Relaxed crystal structures

PrCoB (P4/nmm), relaxed in r2SCAN+rVV10:
{"group": "P4/nmm", "origin": 2, "cell": {"a": 3.561, "c": 8.143}, "sites": [["Pr", "2c", 0.25, 0.25, 0.2941], ["Co", "2a", 0.75, 0.25, 0], ["B", "2c", 0.25, 0.25, 0.8898]]}

PrFe2B2 (I4/mmm), relaxed in r2SCAN+rVV10:
{"group": "I4/mmm", "cell": {"a": 3.51, "c": 10.669}, "sites": [["Pr", "2a", 0, 0, 0], ["Fe", "4d", 0, 0.5, 0.25], ["B", "4e", 0, 0, 0.3459]]}

W2MnB2 (P4/mbm), relaxed in r2SCAN+rVV10:
{"group": "P4/mbm", "cell": {"a": 5.777, "c": 3.16}, "sites": [["W", "4g", 0.1777, 0.6777, 0], ["Mn", "2b", 0, 0, 0.5], ["B", "4h", 0.3868, 0.8868, 0.5]]}

VCo2B4 (Immm), relaxed in r2SCAN+rVV10:
{"group": "Immm", "cell": {"a": 2.953, "b": 2.965, "c": 12.214}, "sites": [["V", "2a", 0, 0, 0], ["Co", "4j", 0.5, 0, 0.1851], ["B", "4i", 0, 0, 0.4289], ["B", "4j", 0.5, 0, 0.3507]]}

MnB (Pnma), relaxed in r2SCAN+rVV10:
{"group": "Pnma", "cell": {"a": 5.47, "b": 2.953, "c": 4.099}, "sites": [["Mn", "4c", 0.1748, 0.25, 0.1223], ["B", "4c", 0.0341, 0.25, 0.6165]]}
